Relaxed structures: I4/mcm Ir3Si(001) on Im-3m W(111)

3 cells of Ir3Si(001) on 5 of W(111), with [110] along [1-21]; the film is strained by +4.7% and +0.7% in the plane and −2.3% along its normal. The learned potential PET-MAD placed the film on the substrate, for up to three pairs of terminations. DFT then relaxed up to 6 Å on each side of the interface, with the rest of the substrate held and the rest of the film rigid, and the same atoms of each slab alone.

The interface (54 Ir, 18 Si and 65 W atoms), relaxed in r2SCAN+rVV10:
137
Lattice="0 7.7376 0 -11.1682 -3.8688 0 0 0 35.84" pbc="T T F"
W -8.93 -0.004 6.863
W -4.463 -0.004 6.863
W -11.163 3.865 6.863
W -6.696 3.865 6.863
W -2.229 3.865 6.863
W -8.928 -2.583 7.593
W -11.162 1.286 7.593
W -6.694 1.286 7.593
W -2.227 1.286 7.593
W -4.461 5.154 7.593
W -11.164 -1.295 8.38
W -6.697 -1.295 8.38
W -8.93 2.573 8.38
W -4.463 2.573 8.38
W -2.229 6.442 8.38
W -8.931 -0.002 9.35
W -4.463 -0.002 9.35
W -11.164 3.867 9.35
W -6.697 3.867 9.35
W -2.23 3.867 9.35
W -8.932 -2.581 10.266
W -11.165 1.288 10.266
W -6.698 1.288 10.266
W -2.231 1.288 10.266
W -4.464 5.157 10.266
W -11.166 -1.29 11.176
W -6.699 -1.29 11.176
W -8.933 2.579 11.176
W -4.465 2.579 11.176
W -2.232 6.447 11.176
W -8.935 0 12.099
W -4.467 0 12.099
W 0 0 12.099
W -6.701 3.869 12.099
W -2.234 3.869 12.099
W -8.929 -2.588 12.987
W -6.687 1.293 13.04
W -2.241 1.279 13.006
W -4.472 5.16 13.036
W 0.001 5.169 13.016
W -6.684 -1.288 13.915
W -8.918 2.587 13.917
W -4.467 2.578 13.93
W -0.001 2.572 13.891
W -2.249 6.461 13.924
W -8.934 0.009 14.768
W -2.228 3.874 14.783
W -4.475 0 14.92
W -6.689 3.858 14.9
W -0.004 7.728 14.867
W -8.927 -2.575 15.619
W -11.162 1.342 15.731
W -2.223 1.286 15.702
W -6.664 1.316 15.796
W -4.49 5.177 15.778
W -11.165 -1.372 16.626
W -6.701 -1.316 16.669
W -8.925 2.609 16.7
W -4.431 2.571 16.681
W -2.272 6.483 16.689
W -9.003 0.014 17.347
W -2.104 3.914 17.369
W -0.045 7.565 17.95
W -4.573 -0.075 17.988
W -6.636 3.741 17.955
Ir -8.936 -2.554 18.101
Ir -2.327 1.343 18.237
Ir -11.109 1.051 18.512
Ir -6.999 1.108 18.502
Ir -4.215 4.97 18.454
Ir -6.667 -1.557 19.236
Ir -4.637 2.421 19.267
Ir -11.159 -1.751 19.357
Ir -8.988 2.873 19.406
Ir -2.165 6.655 19.352
Ir -8.986 -0.34 19.814
Ir -2.074 3.681 19.82
Si -9.098 -2.635 20.676
Ir -3.874 0.378 20.979
Ir -6.946 4.115 21.043
Ir -11.134 -3.851 21.098
Si -5.296 -1.636 21.13
Si -1.76 1.598 21.122
Ir -6.932 0.22 21.214
Ir -11.082 0.091 21.309
Si -9.154 1.615 21.333
Ir -4.01 4.161 21.253
Si -1.387 5.79 21.315
Si -5.593 2.136 21.388
Ir -9.159 -3.17 23.057
Ir -9.139 -0.398 23.134
Ir -1.771 -0.355 23.14
Ir -6.821 -1.758 23.175
Ir -10.561 2.102 23.195
Ir -7.767 2.116 23.174
Ir -3.118 2.098 23.156
Ir -0.361 2.074 23.155
Ir -1.804 4.502 23.201
Ir -4.086 6.011 23.217
Ir -5.411 0.628 23.284
Ir -5.489 3.583 23.299
Ir -11.045 -3.706 25.116
Si -9.181 -1.779 25.096
Si -5.459 -1.778 25.13
Ir -11.046 0.161 25.118
Ir -7.322 0.163 25.116
Ir -3.601 0.161 25.118
Si -9.182 2.091 25.13
Si -5.458 2.09 25.096
Si -1.736 2.091 25.13
Ir -7.324 4.03 25.118
Ir -3.599 4.031 25.116
Si -1.736 5.959 25.096
Ir -10.59 -1.774 27.039
Ir -7.77 -1.776 27.035
Ir -5.462 -0.308 27.045
Ir -9.183 0.627 27.045
Ir -1.737 0.627 27.045
Ir -6.868 2.095 27.039
Ir -4.047 2.093 27.035
Ir -9.185 3.56 27.045
Ir -1.739 3.56 27.045
Ir -5.46 4.495 27.045
Ir -3.145 5.964 27.039
Ir -0.325 5.962 27.035
Ir -11.047 -3.716 28.959
Si -9.175 -1.767 29.01
Si -5.462 -1.776 28.981
Ir -11.044 0.161 28.96
Ir -7.325 0.153 28.959
Ir -3.598 0.161 28.96
Si -9.184 2.093 28.981
Si -5.452 2.102 29.01
Si -1.739 2.093 28.981
Ir -7.321 4.03 28.96
Ir -3.602 4.022 28.959
Si -1.729 5.971 29.01

The strained slab of I4/mcm Ir3Si(001) alone (54 Ir and 18 Si atoms), relaxed in r2SCAN+rVV10:
72
Lattice="0 7.7376 0 -11.1682 -3.8688 0 0 0 23.04" pbc="T T F"
Ir -10.528 -1.885 6.729
Ir -7.839 -1.816 6.723
Ir -5.435 -0.461 6.737
Ir -9.213 0.626 6.689
Ir -1.768 0.624 6.688
Ir -6.805 1.983 6.729
Ir -4.116 2.054 6.723
Ir -9.158 3.409 6.737
Ir -1.712 3.406 6.737
Ir -5.49 4.494 6.689
Ir -3.082 5.852 6.729
Ir -0.393 5.922 6.723
Ir -11.069 -3.746 8.595
Si -5.478 -1.885 8.579
Si -9.181 -1.763 8.612
Ir -11.043 0.132 8.592
Ir -7.347 0.122 8.595
Ir -3.597 0.131 8.592
Si -9.201 1.984 8.579
Si -1.755 1.982 8.579
Si -5.459 2.106 8.612
Ir -7.32 3.999 8.592
Ir -3.624 3.992 8.595
Si -1.736 5.975 8.612
Ir -6.853 -1.801 10.523
Ir -9.194 -0.376 10.537
Ir -1.748 -0.376 10.537
Ir -5.479 0.657 10.503
Ir -10.576 2.068 10.523
Ir -7.816 2.083 10.515
Ir -3.131 2.068 10.523
Ir -0.37 2.084 10.515
Ir -5.471 3.492 10.537
Ir -9.201 4.526 10.503
Ir -1.756 4.526 10.503
Ir -4.093 5.952 10.515
Si -9.193 -1.803 12.444
Si -5.47 2.065 12.444
Si -1.748 5.934 12.444
Ir -11.057 -3.731 12.464
Si -5.471 -1.802 12.478
Ir -11.059 0.137 12.466
Ir -7.334 0.138 12.464
Ir -3.613 0.137 12.466
Si -9.194 2.067 12.478
Si -1.748 2.067 12.478
Ir -7.336 4.005 12.466
Ir -3.611 4.007 12.464
Ir -10.602 -1.798 14.388
Ir -7.782 -1.8 14.383
Ir -5.474 -0.333 14.393
Ir -9.195 0.602 14.393
Ir -1.749 0.602 14.393
Ir -6.88 2.071 14.388
Ir -4.059 2.069 14.383
Ir -9.197 3.536 14.393
Ir -1.751 3.536 14.393
Ir -5.472 4.471 14.393
Ir -3.157 5.94 14.388
Ir -0.337 5.938 14.383
Ir -11.06 -3.74 16.308
Si -5.474 -1.8 16.329
Ir -11.056 0.137 16.308
Ir -7.337 0.128 16.308
Ir -3.61 0.137 16.308
Si -9.196 2.069 16.329
Si -1.751 2.069 16.329
Ir -7.333 4.005 16.308
Ir -3.614 3.997 16.308
Si -9.187 -1.792 16.358
Si -5.464 2.077 16.358
Si -1.741 5.946 16.358

The interface (54 Ir, 18 Si and 65 W atoms), relaxed in r2SCAN+rVV10:
137
Lattice="0 7.7376 0 -11.1682 -3.8688 0 0 0 35.84" pbc="T T F"
W -8.93 -0.004 6.955
W -4.463 -0.004 6.955
W -11.163 3.865 6.955
W -6.696 3.865 6.955
W -2.229 3.865 6.955
W -8.928 -2.583 7.685
W -11.162 1.286 7.685
W -6.694 1.286 7.685
W -2.227 1.286 7.685
W -4.461 5.154 7.685
W -11.164 -1.295 8.473
W -6.697 -1.295 8.473
W -8.93 2.573 8.473
W -4.463 2.573 8.473
W -2.229 6.442 8.473
W -8.931 -0.002 9.442
W -4.463 -0.002 9.442
W -11.164 3.867 9.442
W -6.697 3.867 9.442
W -2.23 3.867 9.442
W -8.932 -2.581 10.358
W -11.165 1.288 10.358
W -6.698 1.288 10.358
W -2.231 1.288 10.358
W -4.464 5.157 10.358
W -11.166 -1.29 11.268
W -6.699 -1.29 11.268
W -8.933 2.579 11.268
W -4.465 2.579 11.268
W -2.232 6.447 11.268
W -8.935 0 12.191
W -4.467 0 12.191
W 0 0 12.191
W -6.701 3.869 12.191
W -2.234 3.869 12.191
W -8.948 -2.583 13.103
W -11.167 1.286 13.139
W -6.698 1.288 13.112
W -2.229 1.285 13.107
W -4.46 5.168 13.091
W -6.7 -1.286 14.02
W -8.95 2.565 14.019
W -4.452 2.585 13.999
W -0.01 2.576 14.037
W -2.219 6.442 14.005
W -8.939 -0.013 14.887
W -4.468 0.01 14.906
W -6.699 3.87 14.881
W -2.235 3.872 14.958
W -0.005 7.715 15.003
W -8.929 -2.592 15.782
W -2.199 1.303 15.795
W -4.482 5.165 15.773
W -6.685 1.269 15.852
W -0.069 5.109 15.954
W -4.392 2.65 16.738
W -2.296 6.404 16.731
W -8.929 2.572 16.762
W -0.043 2.555 16.809
W -6.672 -1.308 16.858
W -8.948 -0.018 17.418
W -6.634 3.783 17.442
W -4.405 0.114 17.461
W -0.143 7.355 17.847
Ir -9.144 -2.66 18.369
Ir -2.263 1.555 18.415
Ir -4.27 5.166 18.426
W -1.788 4.186 18.525
Ir -6.73 1.127 18.685
Ir -10.58 1.196 18.954
Si -2.338 6.805 19.229
Si -0.03 1.859 19.324
Si -4.381 2.839 19.295
Si -8.631 2.866 19.288
Si -8.042 -0.801 19.561
Si -5.416 -0.694 19.564
Ir -6.745 4.979 19.571
Ir -1.31 0.487 20.953
Ir -2.593 2.942 20.982
Ir -1.345 5.364 20.971
Ir -5.014 1.492 21.135
Ir -10.158 2.931 21.125
Ir -3.702 -0.955 21.168
Ir -8.784 0.576 21.24
Ir -7.338 2.912 21.228
Ir -8.809 -2.383 21.278
Ir -11.113 -0.871 21.302
Ir -4.946 4.276 21.262
Ir -6.384 -0.915 21.637
Ir -10.691 -2.941 23.114
Ir -3.165 0.956 23.059
Ir -10.688 1.087 23.118
Ir -3.058 4.829 23.069
Si -1.315 6.826 23.072
Si -8.828 -0.913 23.15
Ir -6.951 1.073 23.179
Si -5.072 2.841 23.152
Si -8.798 2.94 23.155
Si -1.427 2.886 23.179
Ir -6.946 4.755 23.183
Si -4.76 -0.98 23.309
Ir -10.189 -0.957 25.099
Ir -7.388 -0.958 25.096
Ir -5.069 0.496 25.096
Ir -8.792 1.452 25.086
Ir -1.346 1.452 25.086
Ir -11.111 2.911 25.096
Ir -6.466 2.912 25.099
Ir -3.665 2.911 25.096
Ir -8.792 4.364 25.096
Ir -1.347 4.364 25.096
Ir -5.069 5.321 25.086
Ir -2.744 6.781 25.099
Ir -10.657 -2.888 27.011
Si -5.052 -0.97 26.959
Si -8.782 -0.946 27.027
Ir -10.651 0.976 27.011
Ir -6.934 0.981 27.011
Ir -3.205 0.976 27.011
Si -8.774 2.899 26.959
Si -5.059 2.923 27.027
Si -1.329 2.899 26.959
Ir -6.928 4.845 27.011
Ir -3.211 4.849 27.011
Si -1.337 6.792 27.027
Ir -6.426 -0.953 28.841
Ir -10.148 2.916 28.841
Ir -2.703 2.916 28.841
Ir -8.793 -2.352 28.893
Ir -11.151 -0.951 28.855
Ir -3.706 -0.951 28.855
Ir -8.79 0.451 28.897
Ir -1.345 0.451 28.897
Ir -5.07 1.516 28.893
Ir -7.429 2.918 28.855
Ir -5.067 4.32 28.897
Ir -1.347 5.385 28.893

The strained slab of I4/mcm Ir3Si(001) alone (54 Ir and 18 Si atoms), relaxed in r2SCAN+rVV10:
72
Lattice="0 7.7376 0 -11.1682 -3.8688 0 0 0 23.04" pbc="T T F"
Si -8.601 2.841 6.707
Ir -3.398 5.232 6.711
Si -5.259 -0.981 6.846
Ir -7.235 0.645 6.846
Ir -3.283 0.718 6.811
Ir -10.359 1.249 6.819
Si -1.244 1.924 6.793
Si -4.26 2.941 6.822
Si -1.266 6.546 6.782
Ir -10.332 -3.117 6.853
Si -9.016 -0.986 6.89
Ir -7.244 5.065 6.862
Ir -11.167 -0.999 8.663
Ir -1.31 0.346 8.719
Ir -5.117 1.442 8.687
Ir -2.701 2.85 8.671
Ir -7.368 2.867 8.687
Ir -5.084 4.285 8.684
Ir -1.339 5.248 8.733
Ir -8.83 -2.451 8.939
Ir -6.489 -1.013 8.914
Ir -3.7 -1.001 8.869
Ir -8.848 0.441 8.913
Ir -10.106 2.858 8.957
Ir -10.717 -2.946 10.735
Ir -10.719 0.896 10.734
Ir -3.209 0.946 10.679
Ir -6.918 0.967 10.708
Si -5.069 2.84 10.667
Si -1.292 2.846 10.721
Ir -6.911 4.746 10.718
Ir -3.215 4.732 10.667
Si -1.367 6.661 10.705
Si -8.834 -0.997 10.776
Si -5.048 -1.014 10.791
Si -8.599 2.862 10.763
Ir -10.219 -1.017 12.669
Ir -7.418 -1.018 12.666
Ir -5.099 0.435 12.665
Ir -8.821 1.392 12.655
Ir -1.376 1.392 12.655
Ir -11.141 2.851 12.666
Ir -6.496 2.852 12.669
Ir -3.695 2.851 12.666
Ir -8.822 4.304 12.665
Ir -1.377 4.304 12.665
Ir -5.099 5.261 12.655
Ir -2.773 6.72 12.669
Si -5.081 -1.03 14.529
Si -8.804 2.839 14.529
Si -1.359 2.839 14.529
Ir -10.687 -2.948 14.58
Si -8.812 -1.006 14.597
Ir -10.681 0.916 14.58
Ir -6.964 0.921 14.58
Ir -3.235 0.916 14.58
Si -5.089 2.863 14.597
Ir -6.958 4.785 14.58
Ir -3.241 4.789 14.58
Si -1.367 6.731 14.597
Ir -6.455 -1.013 16.411
Ir -3.736 -1.012 16.424
Ir -10.178 2.855 16.411
Ir -7.458 2.857 16.424
Ir -2.732 2.855 16.411
Ir -0.013 2.857 16.424
Ir -8.822 -2.413 16.462
Ir -8.82 0.391 16.466
Ir -1.374 0.391 16.466
Ir -5.099 1.456 16.462
Ir -5.097 4.26 16.466
Ir -1.377 5.325 16.462
